Relaxed structures from a DFT study of an adlayer of CN on Si-terminated IrSi(011) (axes b < a < c)

They can include metastable forms and reference structures, such as a clean host or a free molecule. Learned potentials proposed many of the starting structures, and made any amorphous part.

A slab (C8Ir48N8Si48), relaxed in rev-vdW-DF2 with the first 48 atoms held:
112
Lattice="13.176 0 0 -5.5698 11.9409 0 0 0 25" pbc="T T F"
Si 6.923 2.416 6
Si -0.296 2.818 6
Si 2.237 5.401 6
Si 8.194 5.803 6
Si -2.449 8.386 6
Si 3.507 8.788 6
Si 6.04 11.371 6
Si -1.179 11.774 6
Ir 0.398 0.6 6.788
Ir 4.62 2.107 6.788
Ir 8.888 3.585 6.788
Ir -0.066 5.092 6.788
Ir 4.201 6.571 6.788
Ir 8.423 8.078 6.788
Ir -0.485 9.556 6.788
Ir 3.737 11.063 6.788
Ir 6.696 0.194 7.05
Ir 10.963 1.672 7.05
Ir 2.009 3.179 7.05
Ir 6.277 4.657 7.05
Ir -2.677 6.164 7.05
Ir 1.59 7.643 7.05
Ir 5.812 9.15 7.05
Ir -3.096 10.628 7.05
Si 2.703 0.961 7.837
Si 8.66 1.364 7.837
Si 11.193 3.947 7.837
Si 3.973 4.349 7.837
Si 6.506 6.932 7.837
Si -0.713 7.334 7.837
Si 1.82 9.917 7.837
Si 7.777 10.319 7.837
Si 12.434 0.724 8.916
Si 5.215 1.126 8.916
Si 7.747 3.709 8.916
Si 0.528 4.111 8.916
Si 3.061 6.694 8.916
Si 9.018 7.096 8.916
Si -1.625 9.68 8.916
Si 4.331 10.082 8.916
Ir 10.131 0.415 9.704
Ir 1.222 1.894 9.704
Ir 5.444 3.401 9.704
Ir 9.712 4.879 9.704
Ir 0.758 6.386 9.704
Ir 5.025 7.864 9.704
Ir -3.929 9.371 9.704
Ir 0.339 10.849 9.704
Ir 3.311 0.012 9.901
Ir 7.543 1.512 9.901
Ir -1.376 2.997 9.901
Ir 2.857 4.498 9.901
Ir 7.114 5.982 9.901
Ir -1.83 7.483 9.901
Ir 2.427 8.968 9.901
Ir 6.659 10.469 9.901
Si 3.555 2.251 10.8
Si 9.468 2.681 10.799
Si -1.132 5.236 10.8
Si 4.782 5.666 10.799
Si 7.358 8.222 10.8
Si 0.095 8.651 10.799
Si 2.672 11.207 10.8
Si -4.591 11.637 10.799
Si 0.146 2.198 11.848
Si 6.173 2.554 11.848
Si 8.635 5.183 11.848
Si 1.488 5.539 11.848
Si 3.949 8.168 11.848
Si -3.198 8.524 11.848
Si -0.738 11.153 11.848
Si 5.291 11.509 11.848
Ir 6.9 0.341 12.454
Ir 11.008 1.92 12.454
Ir 2.214 3.326 12.454
Ir 6.322 4.905 12.454
Ir -2.473 6.311 12.455
Ir 1.636 7.89 12.454
Ir 6.017 9.296 12.454
Ir -3.051 10.875 12.453
Ir 4.146 1.372 13.183
Ir 8.421 2.845 13.183
Ir -0.541 4.357 13.184
Ir 3.735 5.83 13.183
Ir 7.948 7.342 13.184
Ir -0.952 8.815 13.183
Ir 3.262 10.327 13.183
Ir 7.538 11.801 13.183
Si 9.322 0.671 13.747
Si 1.795 1.27 13.748
Si 4.636 3.657 13.748
Si 10.284 4.255 13.748
Si -0.051 6.642 13.748
Si 5.598 7.24 13.748
Si 8.438 9.627 13.747
Si 0.911 10.226 13.748
C 11.755 0.242 14.544
C 5.062 0.308 14.545
C 7.069 3.227 14.544
C 0.377 3.293 14.545
C 2.382 6.213 14.544
C 8.866 6.279 14.546
C -2.304 9.198 14.544
C 4.179 9.263 14.545
N 10.699 0.492 15.067
N 1.05 2.442 15.068
N 6.013 3.478 15.067
N 9.539 5.428 15.068
N 1.327 6.463 15.067
N 4.852 8.412 15.068
N -3.361 9.447 15.066
N 0.165 11.397 15.068

A slab (C8Ir48N8Si48), relaxed in rev-vdW-DF2 with the first 48 atoms held:
112
Lattice="13.176 0 0 -5.5698 11.9409 0 0 0 25" pbc="T T F"
Si 6.923 2.416 6
Si -0.296 2.818 6
Si 2.237 5.401 6
Si 8.194 5.803 6
Si -2.449 8.386 6
Si 3.507 8.788 6
Si 6.04 11.371 6
Si -1.179 11.774 6
Ir 0.398 0.6 6.788
Ir 4.62 2.107 6.788
Ir 8.888 3.585 6.788
Ir -0.066 5.092 6.788
Ir 4.201 6.571 6.788
Ir 8.423 8.078 6.788
Ir -0.485 9.556 6.788
Ir 3.737 11.063 6.788
Ir 6.696 0.194 7.05
Ir 10.963 1.672 7.05
Ir 2.009 3.179 7.05
Ir 6.277 4.657 7.05
Ir -2.677 6.164 7.05
Ir 1.59 7.643 7.05
Ir 5.812 9.15 7.05
Ir -3.096 10.628 7.05
Si 2.703 0.961 7.837
Si 8.66 1.364 7.837
Si 11.193 3.947 7.837
Si 3.973 4.349 7.837
Si 6.506 6.932 7.837
Si -0.713 7.334 7.837
Si 1.82 9.917 7.837
Si 7.777 10.319 7.837
Si 12.434 0.724 8.916
Si 5.215 1.126 8.916
Si 7.747 3.709 8.916
Si 0.528 4.111 8.916
Si 3.061 6.694 8.916
Si 9.018 7.096 8.916
Si -1.625 9.68 8.916
Si 4.331 10.082 8.916
Ir 10.131 0.415 9.704
Ir 1.222 1.894 9.704
Ir 5.444 3.401 9.704
Ir 9.712 4.879 9.704
Ir 0.758 6.386 9.704
Ir 5.025 7.864 9.704
Ir -3.929 9.371 9.704
Ir 0.339 10.849 9.704
Ir -2.235 11.932 9.839
Ir 7.507 1.507 9.989
Ir -1.357 3.001 9.973
Ir 2.857 4.517 9.986
Ir 7.123 5.952 9.998
Ir -1.845 7.466 9.973
Ir 2.432 8.965 9.985
Ir 6.653 10.477 9.978
Si -4.536 11.62 10.648
Si 3.506 2.265 10.692
Si 9.53 2.644 10.692
Si -1.191 5.274 10.735
Si 7.311 8.251 10.716
Si 2.588 11.252 10.734
Si 4.868 5.611 10.752
Si 0.109 8.629 10.784
Si 1.262 5.308 11.846
Si 3.828 7.874 11.849
Si -3.267 8.396 11.793
Si 5.089 11.251 11.843
Si 0.036 1.863 11.857
Si 6.049 2.534 11.873
Si 8.642 5.031 11.863
Si -0.702 10.988 11.879
Ir -3.089 10.801 12.314
Ir 10.882 1.603 12.473
Ir 2.024 3.039 12.5
Ir 1.446 7.644 12.515
Ir 5.841 9.022 12.48
Ir 4.165 1.251 12.695
Ir 8.348 2.79 12.696
Ir -0.656 4.016 12.749
Ir 3.488 5.583 12.745
Ir -2.539 6.225 12.703
Ir 7.998 7.257 12.725
Ir 6.825 0.322 12.756
Ir 6.347 4.841 12.77
Ir 3.144 10.023 12.753
Ir 7.343 11.506 12.786
Ir -1.118 8.81 13.1
Si 1.934 0.892 13.522
Si 9.076 0.655 13.609
Si 4.132 3.411 13.629
Si 10.294 3.677 13.625
Si 8.344 9.441 13.551
Si -0.32 6.638 13.671
Si 5.768 7.022 13.652
Si 0.95 9.753 13.711
C 0.18 0.254 14.537
C 5.941 4.1 14.491
C -0.115 4.66 14.489
C 10.114 5.614 14.453
C 3.869 6.362 14.475
C -2.505 9.166 14.462
C 3.723 10.656 14.498
C 0.815 11.685 14.535
N -3.597 9.284 14.965
N 1.042 0.814 15.188
N 5.167 3.516 15.221
N 9.931 4.684 15.207
N 0.083 5.634 15.191
N 4.662 6.96 15.174
N 3.922 11.646 15.175
N 0.681 10.773 15.32

A slab (C8Ir48N8Si48), relaxed in rev-vdW-DF2 with the first 48 atoms held:
112
Lattice="13.176 0 0 -5.5698 11.9409 0 0 0 25" pbc="T T F"
Si 6.923 2.416 6
Si -0.296 2.818 6
Si 2.237 5.401 6
Si 8.194 5.803 6
Si -2.449 8.386 6
Si 3.507 8.788 6
Si 6.04 11.371 6
Si -1.179 11.774 6
Ir 0.398 0.6 6.788
Ir 4.62 2.107 6.788
Ir 8.888 3.585 6.788
Ir -0.066 5.092 6.788
Ir 4.201 6.571 6.788
Ir 8.423 8.078 6.788
Ir -0.485 9.556 6.788
Ir 3.737 11.063 6.788
Ir 6.696 0.194 7.05
Ir 10.963 1.672 7.05
Ir 2.009 3.179 7.05
Ir 6.277 4.657 7.05
Ir -2.677 6.164 7.05
Ir 1.59 7.643 7.05
Ir 5.812 9.15 7.05
Ir -3.096 10.628 7.05
Si 2.703 0.961 7.837
Si 8.66 1.364 7.837
Si 11.193 3.947 7.837
Si 3.973 4.349 7.837
Si 6.506 6.932 7.837
Si -0.713 7.334 7.837
Si 1.82 9.917 7.837
Si 7.777 10.319 7.837
Si 12.434 0.724 8.916
Si 5.215 1.126 8.916
Si 7.747 3.709 8.916
Si 0.528 4.111 8.916
Si 3.061 6.694 8.916
Si 9.018 7.096 8.916
Si -1.625 9.68 8.916
Si 4.331 10.082 8.916
Ir 10.131 0.415 9.704
Ir 1.222 1.894 9.704
Ir 5.444 3.401 9.704
Ir 9.712 4.879 9.704
Ir 0.758 6.386 9.704
Ir 5.025 7.864 9.704
Ir -3.929 9.371 9.704
Ir 0.339 10.849 9.704
Ir 3.308 0.008 9.895
Ir 7.541 1.512 9.891
Ir -1.376 2.997 9.888
Ir 2.857 4.495 9.908
Ir 7.119 5.979 9.895
Ir 2.428 8.962 9.89
Ir -1.832 7.467 10.004
Ir 6.661 10.467 9.951
Si 3.562 2.245 10.795
Si 9.469 2.678 10.788
Si -1.143 5.239 10.828
Si 4.803 5.642 10.81
Si 7.332 8.248 10.756
Si 0.111 8.653 10.79
Si 2.672 11.205 10.788
Si -4.581 11.639 10.805
Si 0.172 2.159 11.843
Si 1.512 5.547 11.836
Si 3.936 8.112 11.82
Si -3.173 8.532 11.845
Si -0.74 11.148 11.843
Si 5.3 11.508 11.843
Si 6.169 2.57 11.851
Si 8.694 5.139 11.887
Ir 6.876 0.341 12.425
Ir 11.029 1.911 12.43
Ir 1.644 7.914 12.445
Ir 2.237 3.313 12.465
Ir 6.369 4.931 12.49
Ir 5.926 9.289 12.543
Ir -3.037 10.911 12.46
Ir -2.535 6.315 12.764
Ir 7.996 7.414 12.832
Ir -0.45 4.355 13.069
Ir 3.254 10.367 13.147
Ir 4.179 1.395 13.167
Ir 8.409 2.801 13.205
Ir 3.718 5.798 13.21
Ir -0.942 8.835 13.188
Ir 7.536 11.803 13.199
Si 5.712 7.067 13.608
Si 1.831 1.23 13.728
Si 10.433 3.945 13.726
Si 0.002 6.651 13.725
Si 8.451 9.607 13.688
Si 0.926 10.231 13.732
Si 9.358 0.669 13.781
Si 4.699 3.659 13.784
C 4.337 9.338 14.402
C 5.111 0.332 14.523
C 0.447 3.334 14.506
C -2.324 9.181 14.531
C 11.754 0.211 14.568
C 7.075 3.189 14.58
C 10.184 5.852 14.584
C 2.37 6.182 14.57
N 5.168 8.541 14.795
N 1.128 2.479 15.012
N -3.402 9.364 15.04
N 0.214 11.423 15.048
N 10.696 0.418 15.109
N 6.025 3.412 15.13
N 1.306 6.421 15.085
N 10.069 4.98 15.409

A slab (C8Ir48N8Si48), relaxed in rev-vdW-DF2 with the first 48 atoms held:
112
Lattice="13.176 0 0 -5.5698 11.9409 0 0 0 25" pbc="T T F"
Si 6.923 2.416 6
Si -0.296 2.818 6
Si 2.237 5.401 6
Si 8.194 5.803 6
Si -2.449 8.386 6
Si 3.507 8.788 6
Si 6.04 11.371 6
Si -1.179 11.774 6
Ir 0.398 0.6 6.788
Ir 4.62 2.107 6.788
Ir 8.888 3.585 6.788
Ir -0.066 5.092 6.788
Ir 4.201 6.571 6.788
Ir 8.423 8.078 6.788
Ir -0.485 9.556 6.788
Ir 3.737 11.063 6.788
Ir 6.696 0.194 7.05
Ir 10.963 1.672 7.05
Ir 2.009 3.179 7.05
Ir 6.277 4.657 7.05
Ir -2.677 6.164 7.05
Ir 1.59 7.643 7.05
Ir 5.812 9.15 7.05
Ir -3.096 10.628 7.05
Si 2.703 0.961 7.837
Si 8.66 1.364 7.837
Si 11.193 3.947 7.837
Si 3.973 4.349 7.837
Si 6.506 6.932 7.837
Si -0.713 7.334 7.837
Si 1.82 9.917 7.837
Si 7.777 10.319 7.837
Si 12.434 0.724 8.916
Si 5.215 1.126 8.916
Si 7.747 3.709 8.916
Si 0.528 4.111 8.916
Si 3.061 6.694 8.916
Si 9.018 7.096 8.916
Si -1.625 9.68 8.916
Si 4.331 10.082 8.916
Ir 10.131 0.415 9.704
Ir 1.222 1.894 9.704
Ir 5.444 3.401 9.704
Ir 9.712 4.879 9.704
Ir 0.758 6.386 9.704
Ir 5.025 7.864 9.704
Ir -3.929 9.371 9.704
Ir 0.339 10.849 9.704
Ir -1.846 7.483 9.846
Ir -2.236 11.926 9.835
Ir 7.511 1.51 9.995
Ir -1.363 2.989 9.979
Ir 2.85 4.512 9.982
Ir 7.095 5.944 9.956
Ir 2.427 8.963 9.993
Ir 6.65 10.46 9.99
Si -1.159 5.267 10.648
Si -4.536 11.61 10.648
Si 3.505 2.262 10.682
Si 9.515 2.654 10.707
Si 2.583 11.254 10.745
Si 4.849 5.615 10.752
Si 7.348 8.197 10.787
Si 0.077 8.625 10.785
Si 8.535 5.096 11.801
Si 3.811 7.859 11.847
Si -3.295 8.405 11.814
Si 5.097 11.243 11.85
Si -0.004 1.861 11.865
Si 6.044 2.52 11.872
Si 1.224 5.286 11.864
Si -0.695 10.988 11.877
Ir -2.497 6.217 12.322
Ir -3.095 10.804 12.329
Ir 10.842 1.607 12.45
Ir 1.99 3.024 12.474
Ir 1.414 7.62 12.522
Ir 5.864 8.979 12.451
Ir 4.151 1.245 12.686
Ir 8.338 2.854 12.72
Ir 6.281 4.841 12.74
Ir 3.448 5.569 12.74
Ir 3.147 9.999 12.744
Ir 6.839 0.333 12.768
Ir -0.714 4.013 12.783
Ir 7.337 11.495 12.79
Ir 8.045 7.225 13.144
Ir -1.128 8.804 13.09
Si 1.926 0.895 13.531
Si 10.169 4.067 13.546
Si 9.067 0.726 13.642
Si 4.095 3.399 13.622
Si -0.438 6.606 13.613
Si 5.757 7.036 13.712
Si 8.46 9.505 13.668
Si 0.957 9.714 13.714
C 0.151 0.276 14.534
C 5.914 4.094 14.477
C -0.256 4.69 14.524
C 8.97 6.093 14.468
C 3.827 6.355 14.457
C -2.414 9.183 14.538
C 3.725 10.67 14.466
C 0.826 11.66 14.531
N 9.541 5.149 14.959
N -3.471 9.39 15.082
N 1.015 0.837 15.183
N 5.137 3.513 15.206
N -0.098 5.682 15.212
N 4.605 6.953 15.175
N 3.927 11.647 15.16
N 0.693 10.739 15.307

A slab (C12Ir48N12Si48), relaxed in rev-vdW-DF2 with the first 48 atoms held:
120
Lattice="13.176 0 0 -5.5698 11.9409 0 0 0 25" pbc="T T F"
Si 6.923 2.416 6
Si -0.296 2.818 6
Si 2.237 5.401 6
Si 8.194 5.803 6
Si -2.449 8.386 6
Si 3.507 8.788 6
Si 6.04 11.371 6
Si -1.179 11.774 6
Ir 0.398 0.6 6.788
Ir 4.62 2.107 6.788
Ir 8.888 3.585 6.788
Ir -0.066 5.092 6.788
Ir 4.201 6.571 6.788
Ir 8.423 8.078 6.788
Ir -0.485 9.556 6.788
Ir 3.737 11.063 6.788
Ir 6.696 0.194 7.05
Ir 10.963 1.672 7.05
Ir 2.009 3.179 7.05
Ir 6.277 4.657 7.05
Ir -2.677 6.164 7.05
Ir 1.59 7.643 7.05
Ir 5.812 9.15 7.05
Ir -3.096 10.628 7.05
Si 2.703 0.961 7.837
Si 8.66 1.364 7.837
Si 11.193 3.947 7.837
Si 3.973 4.349 7.837
Si 6.506 6.932 7.837
Si -0.713 7.334 7.837
Si 1.82 9.917 7.837
Si 7.777 10.319 7.837
Si 12.434 0.724 8.916
Si 5.215 1.126 8.916
Si 7.747 3.709 8.916
Si 0.528 4.111 8.916
Si 3.061 6.694 8.916
Si 9.018 7.096 8.916
Si -1.625 9.68 8.916
Si 4.331 10.082 8.916
Ir 10.131 0.415 9.704
Ir 1.222 1.894 9.704
Ir 5.444 3.401 9.704
Ir 9.712 4.879 9.704
Ir 0.758 6.386 9.704
Ir 5.025 7.864 9.704
Ir -3.929 9.371 9.704
Ir 0.339 10.849 9.704
Ir 7.505 1.489 9.902
Ir 11.76 2.927 9.913
Ir 2.809 4.432 9.913
Ir 7.108 5.939 9.902
Ir -1.868 7.46 9.902
Ir 2.387 8.898 9.913
Ir 6.613 10.402 9.913
Ir -2.265 11.909 9.902
Si -1.207 5.247 10.648
Si 4.823 5.602 10.648
Si 2.597 11.217 10.648
Si -4.549 11.573 10.648
Si 3.576 2.219 10.76
Si 9.431 2.686 10.76
Si 7.379 8.19 10.76
Si 0.058 8.656 10.76
Si -0.022 1.942 11.803
Si 6.03 2.342 11.809
Si 8.505 4.962 11.809
Si 1.327 5.279 11.803
Si 3.781 7.912 11.803
Si -3.343 8.312 11.809
Si -0.868 10.932 11.809
Si 5.13 11.249 11.803
Ir 6.753 0.111 12.48
Ir 10.826 1.622 12.49
Ir 2.021 3.034 12.49
Ir 6.178 4.674 12.48
Ir -2.62 6.082 12.48
Ir 1.453 7.592 12.49
Ir 5.824 9.004 12.49
Ir -3.195 10.644 12.48
Ir -0.584 4.23 12.597
Ir 3.639 5.737 12.597
Ir 3.219 10.2 12.597
Ir 7.442 11.707 12.597
Ir 4.148 1.252 13.014
Ir 8.312 2.796 13.014
Ir 7.951 7.222 13.014
Ir -1.061 8.766 13.014
Si 8.932 0.435 13.619
Si 1.746 0.816 13.619
Si -0.441 6.405 13.619
Si 5.549 6.786 13.619
Si 4.989 3.316 14.075
Si 9.827 4.431 14.075
Si 8.792 9.286 14.075
Si 0.454 10.401 14.075
C 11.109 2.477 14.152
C 2.677 3.652 14.151
C 1.736 8.448 14.152
C 6.48 9.623 14.151
C 4.555 0.249 14.627
C 7.231 2.74 14.627
C 8.358 6.219 14.627
C -2.142 8.711 14.627
N 11.019 3.361 14.982
N 3.515 3.944 14.981
N 1.647 9.331 14.982
N 7.319 9.914 14.981
N 6.237 2.839 15.3
N 8.868 5.36 15.3
N -3.136 8.809 15.3
N -0.505 11.331 15.3
C 9.208 0.208 15.425
C 1.425 0.97 15.425
C -0.165 6.178 15.425
C 5.228 6.941 15.425
N 9.384 0.028 16.564
N 1.188 1.054 16.564
N 0.012 5.998 16.563
N 4.991 7.024 16.564

A slab (C12Ir48N12Si48), relaxed in rev-vdW-DF2 with the first 48 atoms held:
120
Lattice="13.176 0 0 -5.5698 11.9409 0 0 0 25" pbc="T T F"
Si 6.923 2.416 6
Si -0.296 2.818 6
Si 2.237 5.401 6
Si 8.194 5.803 6
Si -2.449 8.386 6
Si 3.507 8.788 6
Si 6.04 11.371 6
Si -1.179 11.774 6
Ir 0.398 0.6 6.788
Ir 4.62 2.107 6.788
Ir 8.888 3.585 6.788
Ir -0.066 5.092 6.788
Ir 4.201 6.571 6.788
Ir 8.423 8.078 6.788
Ir -0.485 9.556 6.788
Ir 3.737 11.063 6.788
Ir 6.696 0.194 7.05
Ir 10.963 1.672 7.05
Ir 2.009 3.179 7.05
Ir 6.277 4.657 7.05
Ir -2.677 6.164 7.05
Ir 1.59 7.643 7.05
Ir 5.812 9.15 7.05
Ir -3.096 10.628 7.05
Si 2.703 0.961 7.837
Si 8.66 1.364 7.837
Si 11.193 3.947 7.837
Si 3.973 4.349 7.837
Si 6.506 6.932 7.837
Si -0.713 7.334 7.837
Si 1.82 9.917 7.837
Si 7.777 10.319 7.837
Si 12.434 0.724 8.916
Si 5.215 1.126 8.916
Si 7.747 3.709 8.916
Si 0.528 4.111 8.916
Si 3.061 6.694 8.916
Si 9.018 7.096 8.916
Si -1.625 9.68 8.916
Si 4.331 10.082 8.916
Ir 10.131 0.415 9.704
Ir 1.222 1.894 9.704
Ir 5.444 3.401 9.704
Ir 9.712 4.879 9.704
Ir 0.758 6.386 9.704
Ir 5.025 7.864 9.704
Ir -3.929 9.371 9.704
Ir 0.339 10.849 9.704
Ir 7.505 1.489 9.902
Ir 11.76 2.927 9.914
Ir 2.809 4.431 9.912
Ir 7.108 5.938 9.903
Ir -1.868 7.459 9.902
Ir 2.387 8.897 9.913
Ir 6.612 10.402 9.913
Ir -2.265 11.909 9.903
Si -1.206 5.247 10.647
Si 4.823 5.602 10.649
Si 2.597 11.217 10.647
Si -4.55 11.572 10.647
Si 3.576 2.219 10.759
Si 9.431 2.685 10.76
Si 7.377 8.19 10.76
Si 0.057 8.656 10.759
Si -0.023 1.941 11.803
Si 6.029 2.342 11.808
Si 8.504 4.96 11.808
Si 1.33 5.278 11.803
Si 3.779 7.913 11.802
Si -3.345 8.31 11.807
Si -0.87 10.931 11.808
Si 5.131 11.247 11.803
Ir 6.751 0.11 12.479
Ir 10.825 1.62 12.491
Ir 2.021 3.033 12.491
Ir 6.177 4.674 12.482
Ir -2.621 6.079 12.478
Ir 1.452 7.591 12.49
Ir 5.823 9.001 12.494
Ir -3.197 10.642 12.48
Ir -0.583 4.229 12.595
Ir 3.643 5.742 12.601
Ir 3.219 10.2 12.596
Ir 7.441 11.708 12.596
Ir 4.147 1.25 13.013
Ir 8.31 2.794 13.014
Ir 7.949 7.217 13.011
Ir -1.062 8.764 13.013
Si 8.931 0.434 13.619
Si 1.746 0.813 13.62
Si -0.442 6.404 13.619
Si 5.548 6.784 13.629
Si 4.987 3.314 14.074
Si 9.826 4.429 14.075
Si 8.79 9.282 14.074
Si 0.452 10.4 14.074
C 11.107 2.476 14.152
C 2.676 3.651 14.152
C 1.734 8.447 14.15
C 6.479 9.62 14.154
C 4.554 0.247 14.625
C 7.229 2.74 14.626
C 8.358 6.216 14.624
C -2.144 8.708 14.625
N 11.016 3.358 14.983
N 3.514 3.944 14.982
N 1.644 9.329 14.982
N 7.318 9.909 14.985
N 6.235 2.838 15.299
N 8.866 5.358 15.3
N 5.269 6.92 15.34
N -3.138 8.804 15.299
N -0.508 11.328 15.299
C 9.208 0.203 15.424
C 1.426 0.967 15.427
C -0.162 6.179 15.424
C 5.025 6.984 16.501
N 9.386 0.013 16.561
N 1.191 1.05 16.566
N 0.021 6 16.562

A slab (C12Ir48N12Si48), relaxed in rev-vdW-DF2 with the first 48 atoms held:
120
Lattice="13.176 0 0 -5.5698 11.9409 0 0 0 25" pbc="T T F"
Si 6.923 2.416 6
Si -0.296 2.818 6
Si 2.237 5.401 6
Si 8.194 5.803 6
Si -2.449 8.386 6
Si 3.507 8.788 6
Si 6.04 11.371 6
Si -1.179 11.774 6
Ir 0.398 0.6 6.788
Ir 4.62 2.107 6.788
Ir 8.888 3.585 6.788
Ir -0.066 5.092 6.788
Ir 4.201 6.571 6.788
Ir 8.423 8.078 6.788
Ir -0.485 9.556 6.788
Ir 3.737 11.063 6.788
Ir 6.696 0.194 7.05
Ir 10.963 1.672 7.05
Ir 2.009 3.179 7.05
Ir 6.277 4.657 7.05
Ir -2.677 6.164 7.05
Ir 1.59 7.643 7.05
Ir 5.812 9.15 7.05
Ir -3.096 10.628 7.05
Si 2.703 0.961 7.837
Si 8.66 1.364 7.837
Si 11.193 3.947 7.837
Si 3.973 4.349 7.837
Si 6.506 6.932 7.837
Si -0.713 7.334 7.837
Si 1.82 9.917 7.837
Si 7.777 10.319 7.837
Si 12.434 0.724 8.916
Si 5.215 1.126 8.916
Si 7.747 3.709 8.916
Si 0.528 4.111 8.916
Si 3.061 6.694 8.916
Si 9.018 7.096 8.916
Si -1.625 9.68 8.916
Si 4.331 10.082 8.916
Ir 10.131 0.415 9.704
Ir 1.222 1.894 9.704
Ir 5.444 3.401 9.704
Ir 9.712 4.879 9.704
Ir 0.758 6.386 9.704
Ir 5.025 7.864 9.704
Ir -3.929 9.371 9.704
Ir 0.339 10.849 9.704
Ir 7.507 1.493 9.9
Ir 11.763 2.932 9.917
Ir 2.808 4.446 9.908
Ir 7.105 5.939 9.899
Ir -1.856 7.467 9.913
Ir 6.613 10.404 9.909
Ir -2.263 11.913 9.911
Ir 2.4 8.915 9.999
Si -1.206 5.256 10.64
Si 4.818 5.602 10.649
Si 3.562 2.235 10.74
Si 2.602 11.239 10.683
Si -4.547 11.569 10.65
Si 9.432 2.689 10.752
Si 7.385 8.191 10.761
Si 0.075 8.632 10.838
Si -0.023 1.94 11.799
Si 6.023 2.325 11.797
Si 8.489 4.956 11.795
Si 1.3 5.351 11.791
Si 3.79 7.869 11.82
Si -3.335 8.318 11.815
Si -0.874 10.899 11.818
Si 5.107 11.245 11.808
Ir 6.721 0.089 12.478
Ir 10.821 1.623 12.476
Ir 2.002 3.075 12.473
Ir 6.177 4.664 12.465
Ir -2.654 6.078 12.481
Ir 5.831 9.009 12.471
Ir -3.195 10.636 12.495
Ir -0.603 4.235 12.593
Ir 3.655 5.707 12.626
Ir 1.504 7.56 12.632
Ir 7.436 11.706 12.593
Ir 3.176 10.068 12.684
Ir 4.118 1.267 12.973
Ir 8.295 2.789 12.996
Ir 7.945 7.223 13.024
Ir -1.032 8.766 13.104
Si 8.912 0.438 13.585
Si 1.728 0.843 13.598
Si -0.541 6.367 13.616
Si 5.56 6.79 13.615
Si 4.966 3.312 14.047
C 11.093 2.489 14.133
C 2.66 3.69 14.13
Si 9.783 4.415 14.071
Si 8.796 9.281 14.084
C 6.491 9.635 14.131
Si 0.369 10.437 14.18
C 1.285 6.897 14.422
C 2.504 9.662 14.465
C 4.448 0.294 14.617
C 7.206 2.728 14.605
C 8.337 6.211 14.63
C -2.149 8.711 14.69
N 10.992 3.36 14.976
N 3.504 3.962 14.966
N 7.314 9.92 14.977
N 0.555 6.345 15.216
N 6.21 2.827 15.275
N 8.829 5.34 15.304
N -3.163 8.793 15.337
N 1.63 9.773 15.295
N -0.677 11.388 15.341
C 9.262 0.316 15.393
C 1.406 1.026 15.403
C 5.186 6.982 15.41
N 9.518 0.274 16.529
N 1.166 1.134 16.538
N 4.885 7.1 16.53

A slab (C13Ir48N13Si48), relaxed in rev-vdW-DF2 with the first 48 atoms held:
122
Lattice="13.176 0 0 -5.5698 11.9409 0 0 0 25" pbc="T T F"
Si 6.923 2.416 6
Si -0.296 2.818 6
Si 2.237 5.401 6
Si 8.194 5.803 6
Si -2.449 8.386 6
Si 3.507 8.788 6
Si 6.04 11.371 6
Si -1.179 11.774 6
Ir 0.398 0.6 6.788
Ir 4.62 2.107 6.788
Ir 8.888 3.585 6.788
Ir -0.066 5.092 6.788
Ir 4.201 6.571 6.788
Ir 8.423 8.078 6.788
Ir -0.485 9.556 6.788
Ir 3.737 11.063 6.788
Ir 6.696 0.194 7.05
Ir 10.963 1.672 7.05
Ir 2.009 3.179 7.05
Ir 6.277 4.657 7.05
Ir -2.677 6.164 7.05
Ir 1.59 7.643 7.05
Ir 5.812 9.15 7.05
Ir -3.096 10.628 7.05
Si 2.703 0.961 7.837
Si 8.66 1.364 7.837
Si 11.193 3.947 7.837
Si 3.973 4.349 7.837
Si 6.506 6.932 7.837
Si -0.713 7.334 7.837
Si 1.82 9.917 7.837
Si 7.777 10.319 7.837
Si 12.434 0.724 8.916
Si 5.215 1.126 8.916
Si 7.747 3.709 8.916
Si 0.528 4.111 8.916
Si 3.061 6.694 8.916
Si 9.018 7.096 8.916
Si -1.625 9.68 8.916
Si 4.331 10.082 8.916
Ir 10.131 0.415 9.704
Ir 1.222 1.894 9.704
Ir 5.444 3.401 9.704
Ir 9.712 4.879 9.704
Ir 0.758 6.386 9.704
Ir 5.025 7.864 9.704
Ir -3.929 9.371 9.704
Ir 0.339 10.849 9.704
Ir 7.507 1.493 9.898
Ir 11.762 2.927 9.909
Ir 2.813 4.45 9.925
Ir 7.101 5.939 9.914
Ir -1.859 7.462 9.895
Ir 6.613 10.407 9.911
Ir -2.261 11.914 9.912
Ir 2.396 8.915 9.986
Si -1.195 5.247 10.645
Si -4.543 11.57 10.648
Si 3.567 2.238 10.74
Si 9.433 2.688 10.748
Si 4.815 5.594 10.696
Si 2.602 11.236 10.682
Si 7.381 8.199 10.752
Si 0.061 8.638 10.835
Si -0.018 1.948 11.802
Si 6.031 2.335 11.802
Si 8.498 4.957 11.8
Si 1.302 5.303 11.79
Si 3.773 7.887 11.805
Si -3.321 8.319 11.807
Si -0.867 10.894 11.819
Si 5.111 11.229 11.806
Ir -2.62 6.085 12.44
Ir 6.729 0.091 12.477
Ir 10.817 1.599 12.461
Ir 2.02 3.06 12.49
Ir 6.181 4.66 12.515
Ir 5.832 8.993 12.481
Ir -3.193 10.633 12.491
Ir -0.597 4.228 12.607
Ir 1.462 7.475 12.601
Ir 7.443 11.711 12.587
Ir 3.689 5.766 12.707
Ir 3.179 10.072 12.682
Ir 4.13 1.244 12.956
Ir 8.321 2.803 12.993
Ir 7.961 7.211 12.99
Ir -1.038 8.769 13.097
Si 8.908 0.44 13.585
Si 1.736 0.822 13.607
Si -0.488 6.404 13.677
Si 5.607 6.795 13.686
C 11.116 2.455 14.12
Si 4.999 3.266 14.089
Si 9.853 4.425 14.053
Si 8.803 9.274 14.08
C 6.491 9.626 14.138
C 2.684 3.584 14.182
Si 0.358 10.433 14.182
C 2.173 6.899 14.355
C 2.499 9.671 14.465
C 4.444 0.284 14.609
C 7.255 2.709 14.616
C 8.395 6.211 14.597
C -2.15 8.69 14.686
N 11.039 3.342 14.947
N 3.527 3.775 15.031
N 7.325 9.917 14.97
N 6.259 2.773 15.289
N 8.901 5.356 15.277
N -3.166 8.778 15.327
N 1.618 9.776 15.285
N -0.687 11.383 15.341
C 9.265 0.317 15.39
C 1.43 0.969 15.415
N 2.543 6.562 15.421
C -0.549 6.138 15.497
C 5.537 6.942 15.519
N 9.528 0.274 16.525
N 1.199 1.029 16.556
N -0.756 5.942 16.628
N 5.644 7.027 16.676
